Relaxed structures: P-3m1 HfS2(0001) on R-3m TlSbTe2(11-20)

11 cells of HfS2(0001) on 2 of TlSbTe2(11-20), with [14-50] along [2-201]; the film is strained by −1.6% and −3.3% in the plane and +2.2% along its normal. The learned potential PET-MAD placed the film on the substrate, for up to three pairs of terminations. DFT then relaxed up to 6 Å on each side of the interface, with the rest of the substrate held and the rest of the film rigid, and the same atoms of each slab alone.

The interface (44 Hf, 88 S, 20 Sb, 40 Te and 20 Tl atoms), relaxed in r2SCAN+rVV10:
212
Lattice="-5.1368 7.7551 0 -10.2735 -7.7551 0 0 0 57.6" pbc="T T F"
Tl -11.557 -0.013 6.674
Tl -3.852 -0.013 6.674
Te -11.566 -5.593 6.901
Te -6.422 -2.157 6.903
Te -8.998 2.162 6.901
Te -3.853 5.598 6.903
Sb -9 -3.888 7.16
Sb -6.432 3.867 7.16
Sb -5.144 -3.877 8.844
Sb -2.576 3.878 8.844
Te -7.68 -5.638 8.994
Te -10.301 -2.124 8.995
Te -5.112 2.117 8.994
Te -7.732 5.631 8.995
Tl -7.704 -0.005 9.081
Tl -5.136 7.75 9.081
Te -11.558 -5.593 11.369
Sb -8.989 -3.878 11.369
Te -6.421 -2.162 11.369
Tl -11.558 0 11.369
Tl -3.853 0 11.369
Te -8.989 2.162 11.369
Sb -6.421 3.877 11.369
Te -3.853 5.593 11.369
Te -7.705 -5.593 13.594
Sb -5.137 -3.878 13.594
Te -10.274 -2.162 13.594
Tl -7.705 0 13.594
Tl 0 0 13.594
Te -5.137 2.162 13.594
Sb -2.568 3.878 13.594
Te -7.705 5.593 13.594
Te -11.558 -5.593 15.818
Sb -8.989 -3.878 15.818
Te -6.421 -2.162 15.818
Tl -11.558 0 15.818
Tl -3.853 0 15.818
Te -8.989 2.162 15.818
Sb -6.421 3.877 15.818
Te -3.853 5.593 15.818
Te -7.705 -5.593 18.042
Sb -5.137 -3.878 18.042
Te -10.274 -2.162 18.042
Tl -7.705 0 18.042
Tl 0 0 18.042
Te -5.137 2.162 18.042
Sb -2.568 3.878 18.042
Te -7.705 5.593 18.042
Te -11.558 -5.593 20.267
Sb -8.989 -3.878 20.267
Te -6.421 -2.162 20.267
Tl -11.558 0 20.267
Tl -3.853 0 20.267
Te -8.989 2.162 20.267
Sb -6.421 3.877 20.267
Te -3.853 5.593 20.267
Te -7.689 -5.593 22.407
Sb -5.158 -3.885 22.361
Te -10.256 -2.128 22.401
Tl -7.727 0.006 22.423
Tl -0.018 0.02 22.444
Te -5.124 2.179 22.414
Sb -2.603 3.862 22.363
Te -7.705 5.64 22.389
Te -6.374 -2.132 24.701
Tl -11.503 0.019 24.731
Tl -3.818 0.04 24.734
Te -3.813 5.663 24.746
Te -11.5 -5.564 24.849
Te -8.933 2.217 24.781
Sb -9.019 -3.779 24.88
Sb -6.46 4.031 24.904
Sb -5.268 -3.919 26.64
Sb -2.655 3.889 26.66
Te -7.663 -5.521 26.826
Te -5.119 2.285 26.832
Te -7.69 5.709 26.847
Te -10.206 -2.084 26.852
Tl -7.668 -0.049 26.991
Tl -5.131 7.636 27.24
S -4.027 5.272 30.045
S -11.499 -4.615 30.059
S -8.225 -3.186 30.063
S -4.961 -1.775 30.056
S -11.037 -1.059 30.083
S -1.695 -0.357 30.082
S -7.765 0.343 30.096
S -13.847 1.033 30.091
S -4.498 1.738 30.106
S -10.562 2.438 30.063
S -7.291 3.846 30.072
Hf -7.455 -5.069 31.548
Hf -10.257 -2.957 31.534
Hf -9.313 4.084 31.539
Hf -6.06 5.494 31.544
Hf -10.723 -6.484 31.594
Hf -6.986 -1.566 31.562
Hf -13.06 -0.848 31.564
Hf -3.73 -0.14 31.572
Hf -9.8 0.562 31.584
Hf -6.515 1.983 31.587
Hf -3.251 3.378 31.552
S -9.48 -4.834 33.028
S -6.206 -3.448 33.025
S -12.283 -2.74 33.022
S -2.945 -2.034 33.023
S -9.019 -1.333 33.029
S -5.755 0.073 33.044
S -11.831 0.801 33.037
S -2.48 1.5 33.044
S -8.558 2.205 33.043
S -5.273 3.626 33.033
S -4.818 7.12 33.036
S -11.514 -4.624 36.022
S -8.245 -3.214 36.022
S -4.976 -1.804 36.022
S -11.047 -1.099 36.022
S -1.707 -0.394 36.022
S -7.778 0.311 36.022
S -13.849 1.016 36.022
S -4.509 1.721 36.022
S -10.58 2.426 36.022
S -7.311 3.836 36.022
S -4.042 5.246 36.022
Hf -10.738 -6.512 37.499
Hf -7.469 -5.102 37.499
Hf -10.271 -2.987 37.499
Hf -7.002 -1.577 37.499
Hf -13.073 -0.872 37.499
Hf -3.734 -0.167 37.499
Hf -9.804 0.538 37.499
Hf -6.535 1.948 37.499
Hf -3.267 3.358 37.499
Hf -9.337 4.063 37.499
Hf -6.069 5.473 37.499
S -9.5 -4.874 38.977
S -6.231 -3.464 38.977
S -12.302 -2.759 38.977
S -2.962 -2.054 38.977
S -9.033 -1.349 38.977
S -5.764 0.061 38.977
S -11.835 0.766 38.977
S -2.495 1.471 38.977
S -8.566 2.176 38.977
S -5.297 3.586 38.977
S -4.83 7.111 38.977
S -11.514 -4.624 42.037
S -8.245 -3.214 42.037
S -4.976 -1.804 42.037
S -11.047 -1.099 42.037
S -1.707 -0.394 42.037
S -7.778 0.311 42.037
S -13.849 1.016 42.037
S -4.509 1.721 42.037
S -10.58 2.426 42.037
S -7.311 3.836 42.037
S -4.042 5.246 42.037
Hf -10.738 -6.512 43.515
Hf -7.469 -5.102 43.515
Hf -10.271 -2.987 43.515
Hf -7.002 -1.577 43.515
Hf -13.073 -0.872 43.515
Hf -3.734 -0.167 43.515
Hf -9.804 0.538 43.515
Hf -6.535 1.948 43.515
Hf -3.267 3.358 43.515
Hf -9.337 4.063 43.515
Hf -6.069 5.473 43.515
S -9.5 -4.874 44.993
S -6.231 -3.464 44.993
S -12.302 -2.759 44.993
S -2.962 -2.054 44.993
S -9.033 -1.349 44.993
S -5.764 0.061 44.993
S -11.835 0.766 44.993
S -2.495 1.471 44.993
S -8.566 2.176 44.993
S -5.297 3.586 44.993
S -4.83 7.111 44.993
S -11.531 -4.652 48.005
S -8.262 -3.242 48.005
S -4.993 -1.832 48.005
S -11.064 -1.127 48.005
S -1.724 -0.422 48.005
S -7.795 0.283 48.005
S -13.866 0.988 48.005
S -4.526 1.693 48.005
S -10.597 2.398 48.005
S -7.328 3.808 48.005
S -4.059 5.218 48.005
Hf -10.756 -6.546 49.479
Hf -7.487 -5.136 49.479
Hf -10.289 -3.021 49.479
Hf -7.02 -1.611 49.479
Hf -13.091 -0.906 49.479
Hf -3.751 -0.201 49.479
Hf -9.822 0.504 49.479
Hf -6.553 1.914 49.479
Hf -3.284 3.324 49.479
Hf -9.355 4.029 49.479
Hf -6.086 5.439 49.479
S -9.514 -4.902 50.957
S -6.246 -3.492 50.957
S -12.316 -2.787 50.957
S -2.977 -2.082 50.957
S -9.047 -1.377 50.957
S -5.779 0.033 50.957
S -11.849 0.738 50.957
S -2.51 1.443 50.957
S -8.581 2.148 50.957
S -5.312 3.558 50.957
S -4.845 7.083 50.957

The strained slab of P-3m1 HfS2(0001) alone (44 Hf and 88 S atoms), relaxed in r2SCAN+rVV10:
132
Lattice="-5.1368 7.7551 0 -10.2735 -7.7551 0 0 0 34.56" pbc="T T F"
S -11.51 -4.583 6.831
S -8.241 -3.173 6.831
S -4.972 -1.763 6.831
S -11.043 -1.058 6.831
S -1.703 -0.353 6.831
S -7.774 0.352 6.831
S -13.845 1.057 6.831
S -4.505 1.762 6.831
S -10.576 2.467 6.831
S -7.307 3.877 6.831
S -4.038 5.287 6.831
Hf -10.733 -6.473 8.309
Hf -7.464 -5.063 8.309
Hf -10.266 -2.948 8.309
Hf -6.997 -1.538 8.309
Hf -13.068 -0.833 8.309
Hf -3.728 -0.128 8.309
Hf -9.799 0.578 8.309
Hf -6.53 1.987 8.309
Hf -3.261 3.397 8.309
Hf -9.332 4.103 8.309
Hf -6.063 5.512 8.309
S -9.492 -4.833 9.782
S -6.224 -3.423 9.782
S -12.294 -2.718 9.782
S -2.955 -2.013 9.782
S -9.026 -1.308 9.782
S -5.757 0.102 9.782
S -11.827 0.807 9.782
S -2.488 1.512 9.782
S -8.559 2.217 9.782
S -5.29 3.627 9.782
S -4.823 7.152 9.782
S -11.525 -4.612 12.793
S -8.257 -3.202 12.793
S -4.988 -1.792 12.793
S -11.059 -1.087 12.793
S -1.719 -0.382 12.793
S -7.79 0.323 12.793
S -13.86 1.028 12.793
S -4.521 1.733 12.793
S -10.591 2.438 12.793
S -7.323 3.848 12.793
S -4.054 5.258 12.793
Hf -10.75 -6.501 14.271
Hf -7.481 -5.091 14.271
Hf -10.283 -2.976 14.271
Hf -7.014 -1.566 14.271
Hf -13.085 -0.861 14.271
Hf -3.745 -0.156 14.271
Hf -9.816 0.549 14.271
Hf -6.547 1.959 14.271
Hf -3.278 3.369 14.271
Hf -9.349 4.074 14.271
Hf -6.08 5.484 14.271
S -9.511 -4.863 15.749
S -6.243 -3.453 15.749
S -12.313 -2.748 15.749
S -2.974 -2.043 15.749
S -9.044 -1.338 15.749
S -5.776 0.072 15.749
S -11.846 0.777 15.749
S -2.507 1.482 15.749
S -8.578 2.187 15.749
S -5.309 3.597 15.749
S -4.842 7.122 15.749
S -11.525 -4.612 18.809
S -8.257 -3.202 18.809
S -4.988 -1.792 18.809
S -11.059 -1.087 18.809
S -1.719 -0.382 18.809
S -7.79 0.323 18.809
S -13.86 1.028 18.809
S -4.521 1.733 18.809
S -10.591 2.438 18.809
S -7.323 3.848 18.809
S -4.054 5.258 18.809
Hf -10.75 -6.501 20.287
Hf -7.481 -5.091 20.287
Hf -10.283 -2.976 20.287
Hf -7.014 -1.566 20.287
Hf -13.085 -0.861 20.287
Hf -3.745 -0.156 20.287
Hf -9.816 0.549 20.287
Hf -6.547 1.959 20.287
Hf -3.278 3.369 20.287
Hf -9.349 4.074 20.287
Hf -6.08 5.484 20.287
S -9.511 -4.863 21.765
S -6.243 -3.453 21.765
S -12.313 -2.748 21.765
S -2.974 -2.043 21.765
S -9.044 -1.338 21.765
S -5.776 0.072 21.765
S -11.846 0.777 21.765
S -2.507 1.482 21.765
S -8.578 2.187 21.765
S -5.309 3.597 21.765
S -4.842 7.122 21.765
S -11.542 -4.64 24.777
S -8.274 -3.23 24.777
S -5.005 -1.82 24.777
S -11.075 -1.115 24.777
S -1.736 -0.41 24.777
S -7.806 0.295 24.777
S -13.877 1 24.777
S -4.538 1.705 24.777
S -10.608 2.41 24.777
S -7.34 3.82 24.777
S -4.071 5.23 24.777
Hf -10.767 -6.534 26.251
Hf -7.498 -5.124 26.251
Hf -10.3 -3.009 26.251
Hf -7.032 -1.599 26.251
Hf -13.102 -0.894 26.251
Hf -3.763 -0.189 26.251
Hf -9.833 0.516 26.251
Hf -6.564 1.926 26.251
Hf -3.296 3.336 26.251
Hf -9.366 4.041 26.251
Hf -6.098 5.451 26.251
S -9.526 -4.89 27.729
S -6.257 -3.48 27.729
S -12.328 -2.775 27.729
S -2.988 -2.07 27.729
S -9.059 -1.365 27.729
S -5.79 0.045 27.729
S -11.861 0.75 27.729
S -2.521 1.455 27.729
S -8.592 2.16 27.729
S -5.323 3.57 27.729
S -4.856 7.095 27.729
